Relaxed surfaces of MgSiAs2 (Pna21)

Miller indices refer to the conventional cell with roughly a = 6.9 Å, b = 8.2 Å, c = 6.6 Å. A slab's termination, or an adsorbate's site, needn't be the most stable one. Unless it was free, the lattice is the bulk crystal's, which may come from another functional.

A (010) slab (16 As, 8 Mg and 8 Si atoms), relaxed in r2SCAN:
32
Lattice="6.6073 0 0 0 6.8497 0 0 0 29.1463" pbc="T T F"
As 6.013 6.281 6.863
As 2.269 3.748 7.384
Mg 3.581 5.985 7.667
Si 0.101 4.429 7.864
Mg 6.573 0.532 9.217
As 5.595 2.949 9.242
Si 3.209 2.986 9.401
As 2.574 0.696 9.529
As 2.52 4.122 11.35
Mg 6.503 3.977 11.515
Si 3.261 6.366 11.462
As 5.635 6.446 11.532
As 2.318 0.376 13.418
Si 6.561 0.423 13.522
Mg 3.236 2.798 13.507
As 5.843 2.671 13.705
As 5.843 6.096 15.442
Si 6.561 3.848 15.624
Mg 3.236 6.223 15.64
As 2.318 3.801 15.729
Mg 6.503 0.552 17.631
As 5.635 3.021 17.615
Si 3.261 2.942 17.685
As 2.52 0.697 17.796
As 2.574 4.121 19.617
Si 3.209 6.411 19.745
Mg 6.573 3.957 19.929
As 5.595 6.374 19.905
Si 0.101 1.004 21.282
Mg 3.581 2.561 21.48
As 2.269 0.323 21.763
As 6.013 2.857 22.283

A (010) slab (16 As, 8 Mg and 8 Si atoms), relaxed in r2SCAN:
32
Lattice="6.6073 0 0 0 6.8497 0 0 0 29.0987" pbc="T T F"
As 2.359 0.178 6.917
As 6.013 2.799 7.309
Mg 3.418 2.415 7.589
Si 0.397 0.732 7.786
As 5.806 6.153 9.16
Si 6.558 3.891 9.324
Mg 3.141 6.269 9.302
As 2.329 3.818 9.494
As 5.613 3.051 11.308
Mg 6.501 0.614 11.403
Si 3.244 2.946 11.463
As 2.526 0.687 11.562
As 2.531 4.116 13.381
Mg 6.525 4.041 13.541
Si 3.232 6.368 13.492
As 5.598 6.468 13.641
As 2.294 0.382 15.458
Si 6.536 0.482 15.606
Mg 3.221 2.809 15.558
As 5.835 2.734 15.718
As 5.83 6.163 17.537
Si 6.548 3.904 17.635
Mg 3.197 6.236 17.695
As 2.31 3.799 17.79
As 5.633 3.031 19.605
Mg 6.445 0.581 19.797
Si 3.255 2.959 19.774
As 2.502 0.696 19.939
Si 3.701 6.118 21.313
Mg 0.115 4.435 21.509
As 2.709 4.05 21.789
As 5.663 6.671 22.182

A (100) slab (16 As, 8 Mg and 8 Si atoms), relaxed in r2SCAN:
32
Lattice="6.6073 0 0 0 8.3076 0 0 0 25.9756" pbc="T T F"
As 6.118 7.118 6.875
As 5.649 3.26 7.523
Mg 3.703 7.305 7.611
Si 3.476 3.246 8.058
As 2.259 5.165 8.066
Si 6.464 5.357 8.303
Mg 6.486 0.878 8.411
As 2.515 1.191 8.565
Mg 3.216 5.135 10.605
As 5.842 5.307 10.603
Si 3.239 0.995 10.83
As 5.603 0.882 10.888
As 2.287 7.338 11.663
Si 6.519 7.23 11.777
As 2.525 2.947 11.939
Mg 6.514 3.112 11.878
As 5.829 7.101 14.036
Mg 3.21 7.266 14.098
Si 3.215 3.076 14.199
As 5.591 3.184 14.313
As 2.299 5.036 15.088
Si 6.543 5.149 15.146
Mg 6.52 0.981 15.37
As 2.538 1.153 15.372
As 5.819 5.345 17.411
Mg 3.182 5.032 17.565
Si 3.16 1.203 17.673
As 5.562 1.011 17.91
Si 0.172 7.4 17.917
Mg 0.399 3.151 18.365
As 2.345 7.413 18.453
As 2.814 2.964 19.1

A (120) slab (24 As, 12 Mg and 12 Si atoms), relaxed in r2SCAN:
48
Lattice="6.6073 0 0 0 16.0216 0 0 0 23.0168" pbc="T T F"
As 2.363 15.864 6.837
As 2.704 4.195 7.029
As 2.342 11.685 7.291
As 2.75 7.925 7.4
Mg 0.319 3.854 7.813
Mg 0.225 7.879 7.836
Si 0.455 15.811 7.893
Si 0.209 11.9 8.014
Mg 3.127 1.935 8.271
As 5.77 13.916 8.345
As 5.55 10.05 8.407
Mg 3.085 13.933 8.451
Si 3.155 5.866 8.552
Si 3.144 9.9 8.635
As 5.808 1.614 8.657
As 5.566 5.85 8.779
As 2.304 1.574 10.817
As 2.281 5.757 10.761
Si 6.539 1.706 10.926
Si 6.532 5.673 10.904
Mg 6.469 9.799 10.933
As 2.483 10.008 10.896
As 2.506 13.877 11.037
Mg 6.478 13.888 11.001
Mg 3.175 3.683 12.016
As 5.81 3.694 11.979
As 5.787 7.563 12.121
Mg 3.165 7.772 12.084
Si 3.228 11.898 12.113
Si 3.235 15.865 12.09
As 5.608 15.997 12.2
As 5.584 11.814 12.256
As 2.262 11.72 14.238
Si 6.448 7.671 14.382
As 2.504 15.957 14.359
Si 6.458 11.705 14.465
Mg 6.389 3.638 14.566
As 2.246 7.521 14.61
As 2.466 3.654 14.672
Mg 6.431 15.636 14.746
Si 3.513 5.67 15.003
Si 3.759 1.76 15.124
Mg 3.529 9.691 15.181
Mg 3.622 13.717 15.204
As 6.054 9.646 15.617
As 5.646 5.886 15.726
As 6.007 13.375 15.988
As 5.667 1.707 16.18

A (110) slab (16 As, 8 Mg and 8 Si atoms), relaxed in r2SCAN with the first 12 atoms held:
32
Lattice="6.6073 0 0 0 10.7673 0 0 0 23.9942" pbc="T T F"
Si 3.29 2.216 10.317
As 5.656 2.385 10.317
As 2.352 8.244 10.895
Si 6.594 8.213 11.06
As 5.886 5.983 11.379
Mg 3.272 5.886 11.549
As 2.583 1.478 12.445
Mg 6.576 1.293 12.508
Mg 3.272 9.727 12.821
As 5.886 9.542 12.884
Mg 6.576 5.134 13.78
As 2.583 5.037 13.949
As 2.726 8.039 6.949
As 6.041 4.899 7.45
Mg 0.365 7.302 7.636
Mg 3.655 5.793 7.884
As 2.735 0.73 8.555
Mg 0.181 0.597 8.835
Si 3.209 9.182 8.88
As 5.627 9.075 9.111
Si 6.574 4.482 9.622
As 2.364 4.287 9.731
Si 3.274 2.768 14.275
As 5.638 2.847 14.546
Si 3.607 6.738 15.04
Si 6.556 8.736 14.988
As 2.356 8.641 15.137
Si 0.216 1.375 15.777
As 5.754 6.662 15.787
As 2.345 2.055 16.321
Mg 3.583 10.56 16.303
As 6.097 10.222 16.804
